Relaxed structures: Fd-3m LiGa(110) on Fddd TiSi2(010)

4 cells of LiGa(110) on 5 of TiSi2(010), with [1-10] along [001]; the film is strained by −2.0% and −2.7% in the plane and +1.0% along its normal. The learned potential PET-MAD placed the film on the substrate, for up to three pairs of terminations. DFT then relaxed up to 6 Å on each side of the interface, with the rest of the substrate held and the rest of the film rigid, and the same atoms of each slab alone.

The interface (48 Ga, 48 Li, 60 Si and 30 Ti atoms), relaxed in r2SCAN+rVV10:
186
Lattice="0 8.5082 0 -11.9431 4.2541 0 0 0 38.4" pbc="T T F"
Si -1.204 2.115 7.006
Si -8.37 6.37 7.006
Si -3.593 6.37 7.006
Si -10.759 10.623 7.006
Si -5.982 10.623 7.006
Ti -11.938 4.252 7.54
Ti -7.161 4.252 7.54
Ti -2.383 4.252 7.54
Ti -9.549 8.506 7.54
Ti -4.772 8.506 7.54
Si -3.583 2.13 8.282
Si -10.749 6.384 8.282
Si -5.972 6.384 8.282
Si -1.194 6.384 8.282
Si -8.36 10.638 8.282
Si -9.553 4.255 8.685
Si -4.775 4.255 8.685
Si -11.941 8.509 8.685
Si -7.164 8.509 8.685
Si -2.387 8.509 8.685
Ti -5.974 2.128 9.613
Ti -1.197 2.128 9.613
Ti -8.362 6.383 9.613
Ti -3.585 6.383 9.613
Ti -10.751 10.636 9.613
Si -0.001 0.001 10.296
Si -7.167 4.255 10.296
Si -2.389 4.255 10.296
Si -9.555 8.509 10.296
Si -4.778 8.509 10.296
Si -3.586 2.126 10.854
Si -10.752 6.38 10.854
Si -5.975 6.38 10.854
Si -1.198 6.38 10.854
Si -8.364 10.634 10.854
Ti -9.554 4.255 11.587
Ti -4.777 4.255 11.587
Ti 0 4.255 11.587
Ti -7.166 8.509 11.587
Ti -2.388 8.509 11.587
Si -5.972 2.127 12.311
Si -1.194 2.127 12.311
Si -8.36 6.381 12.311
Si -3.583 6.381 12.311
Si -10.749 10.635 12.311
Si 0 0 12.932
Si -7.166 4.254 12.932
Si -2.389 4.254 12.932
Si -9.555 8.508 12.932
Si -4.777 8.508 12.932
Ti -3.587 2.127 13.662
Ti -10.745 6.384 13.698
Ti -5.967 6.381 13.695
Ti -1.19 6.372 13.659
Ti -8.365 10.639 13.666
Si -2.389 8.492 14.284
Si -4.787 4.246 14.381
Si -9.546 4.263 14.41
Si -11.935 8.511 14.375
Si -7.175 8.505 14.356
Si -1.204 2.118 14.942
Si -5.985 2.132 14.985
Si -8.347 6.379 15.012
Si -3.586 6.368 14.983
Si -10.745 10.645 14.994
Ti -2.394 4.244 15.689
Ti -9.556 8.504 15.715
Ti -4.801 8.501 15.677
Ti -11.938 4.259 15.771
Ti -7.159 4.26 15.764
Si -1.164 6.322 16.387
Si -3.622 2.14 16.478
Si -10.763 6.394 16.542
Si -8.369 10.64 16.504
Si -5.934 6.394 16.696
Si -2.516 8.542 16.749
Si -7.168 8.51 16.929
Si -0.058 4.231 17.006
Si -9.508 4.264 16.98
Si -4.72 4.283 17
Ti -1.25 2.037 17.633
Ti -5.972 10.633 17.725
Ti -8.364 6.409 17.78
Ti -3.46 6.392 17.763
Ti -10.784 10.697 17.753
Si -2.41 4.108 18.316
Si -0.944 7.917 18.309
Si -9.869 8.436 18.281
Si -4.925 8.404 18.29
Si -6.845 4.408 18.365
Li -10.826 5.256 18.948
Ga -8.313 10.323 19.128
Ga -3.721 2.067 19.265
Li -5.785 6.477 19.663
Li -0.101 3.51 19.778
Ga -1.579 5.866 19.828
Li -4.478 4.37 19.852
Ga -1.54 1.168 20.207
Li -6.609 8.803 20.201
Ga -3.43 7.684 20.265
Ga -9.495 3.509 20.427
Ga -7.896 5.379 20.408
Ga -9.114 7.566 20.361
Li -10.682 9.764 20.405
Li -6.491 2.941 20.494
Li -0.06 7.723 20.593
Li -1.95 3.347 22
Li -3.542 9.765 21.979
Li -8.859 9.745 22.063
Li -9.543 5.531 22.335
Li -3.362 5.594 22.253
Ga -6.168 5.442 22.367
Ga -0.446 5.548 22.398
Ga -10.823 7.745 22.392
Ga -0.284 1.303 22.459
Ga -4.763 3.376 22.51
Li -7.66 7.508 22.508
Ga -4.912 7.671 22.45
Li -1.886 7.777 22.459
Li -7.843 3.499 22.578
Ga -6.288 9.808 22.6
Ga -10.767 11.819 22.655
Li -10.745 9.763 24.539
Ga -1.875 1.282 24.591
Ga -3.275 3.412 24.63
Li -0.399 3.4 24.564
Ga -7.817 5.537 24.609
Li -4.824 5.512 24.613
Ga -1.884 5.532 24.618
Ga -9.291 7.653 24.637
Li -4.714 9.798 24.629
Ga -9.276 3.394 24.737
Li -6.293 3.376 24.687
Li -10.808 5.52 24.668
Ga -3.325 7.638 24.666
Li -0.391 7.65 24.712
Li -6.274 7.699 24.707
Ga -7.826 9.775 24.658
Li -3.316 1.275 26.883
Ga -0.337 1.273 26.862
Li -7.805 3.401 26.883
Ga -4.811 3.401 26.862
Li -1.833 3.401 26.883
Li -9.287 5.529 26.883
Ga -6.309 5.527 26.862
Li -3.316 5.529 26.883
Ga -0.337 5.527 26.862
Ga -10.783 7.655 26.862
Li -7.805 7.655 26.883
Ga -4.811 7.655 26.862
Li -1.833 7.655 26.883
Li -9.287 9.783 26.883
Ga -6.309 9.782 26.862
Ga -10.783 11.909 26.862
Ga -1.845 1.274 29.087
Ga -9.278 3.401 29.084
Li -6.328 3.403 29.078
Ga -3.307 3.401 29.084
Li -0.357 3.403 29.078
Li -10.76 5.529 29.073
Ga -7.816 5.528 29.087
Li -4.789 5.529 29.073
Ga -1.845 5.528 29.087
Ga -9.278 7.655 29.084
Li -6.328 7.657 29.078
Ga -3.307 7.655 29.084
Li -0.357 7.657 29.078
Li -10.76 9.784 29.073
Ga -7.816 9.782 29.087
Li -4.789 9.784 29.073
Ga -0.272 1.272 31.24
Ga -4.875 3.401 31.248
Ga -6.244 5.526 31.24
Ga -0.272 5.526 31.24
Ga -10.846 7.655 31.248
Ga -4.875 7.655 31.248
Ga -6.244 9.78 31.24
Ga -10.846 11.909 31.248
Li -3.401 1.275 31.52
Li -7.723 3.4 31.515
Li -1.751 3.4 31.515
Li -9.372 5.529 31.52
Li -3.401 5.529 31.52
Li -7.723 7.654 31.515
Li -1.751 7.654 31.515
Li -9.372 9.783 31.52

The strained slab of Fd-3m LiGa(110) alone (48 Ga and 48 Li atoms), relaxed in r2SCAN+rVV10:
96
Lattice="0 8.5082 0 -11.9431 4.2541 0 0 0 25.6" pbc="T T F"
Li -0.663 3.379 6.713
Li -6.675 7.633 6.66
Li -6.592 3.38 6.776
Li -0.623 7.634 6.792
Ga -9.3 3.383 7.642
Ga -3.346 3.384 7.643
Li -10.85 5.515 7.568
Li -4.888 5.53 7.566
Li -10.852 9.749 7.569
Li -4.89 9.734 7.566
Ga -1.917 1.261 7.703
Ga -7.888 5.51 7.7
Ga -1.917 5.502 7.702
Ga -9.303 7.638 7.654
Ga -3.307 7.638 7.657
Ga -7.886 9.762 7.699
Li -7.747 3.387 9.716
Li -1.765 3.387 9.697
Li -7.725 7.642 9.697
Li -1.773 7.643 9.742
Ga -4.896 3.385 9.783
Ga -10.869 7.639 9.779
Ga -4.894 7.639 9.776
Ga -10.864 11.893 9.779
Li -3.377 1.253 9.891
Ga -0.347 1.254 9.913
Li -9.343 5.508 9.891
Ga -6.319 5.508 9.914
Li -3.375 5.5 9.891
Ga -0.348 5.512 9.913
Li -9.343 9.753 9.889
Ga -6.319 9.766 9.916
Li -6.327 3.376 12.041
Li -0.357 3.376 12.038
Li -6.326 7.63 12.039
Li -0.349 7.63 12.045
Ga -1.859 1.253 12.106
Ga -9.296 3.38 12.062
Ga -3.321 3.38 12.06
Li -10.792 5.512 12.123
Ga -7.831 5.508 12.106
Li -4.82 5.508 12.124
Ga -1.859 5.51 12.107
Ga -9.294 7.634 12.058
Ga -3.327 7.634 12.064
Li -10.791 9.763 12.123
Ga -7.831 9.763 12.106
Li -4.82 9.767 12.125
Li -3.332 1.254 14.329
Ga -0.353 1.252 14.307
Li -7.821 3.38 14.329
Ga -4.827 3.38 14.308
Li -1.849 3.38 14.329
Li -9.303 5.508 14.329
Ga -6.324 5.506 14.307
Li -3.332 5.508 14.329
Ga -0.353 5.506 14.307
Ga -10.799 7.634 14.308
Li -7.821 7.634 14.329
Ga -4.827 7.634 14.308
Li -1.849 7.634 14.329
Li -9.303 9.762 14.329
Ga -6.324 9.761 14.307
Ga -10.799 11.888 14.308
Ga -1.86 1.253 16.532
Ga -9.294 3.38 16.53
Li -6.344 3.382 16.523
Ga -3.323 3.38 16.53
Li -0.373 3.382 16.523
Li -10.776 5.508 16.518
Ga -7.832 5.507 16.532
Li -4.805 5.508 16.518
Ga -1.86 5.507 16.532
Ga -9.294 7.634 16.53
Li -6.344 7.636 16.523
Ga -3.323 7.634 16.53
Li -0.373 7.636 16.523
Li -10.776 9.763 16.518
Ga -7.832 9.761 16.532
Li -4.805 9.763 16.518
Ga -0.288 1.251 18.686
Ga -4.891 3.38 18.694
Ga -6.26 5.505 18.686
Ga -0.288 5.505 18.686
Ga -10.862 7.634 18.694
Ga -4.891 7.634 18.694
Ga -6.26 9.759 18.686
Ga -10.862 11.888 18.694
Li -3.417 1.254 18.966
Li -7.739 3.379 18.96
Li -1.767 3.379 18.96
Li -9.388 5.508 18.966
Li -3.417 5.508 18.966
Li -7.739 7.633 18.96
Li -1.767 7.633 18.96
Li -9.388 9.762 18.966
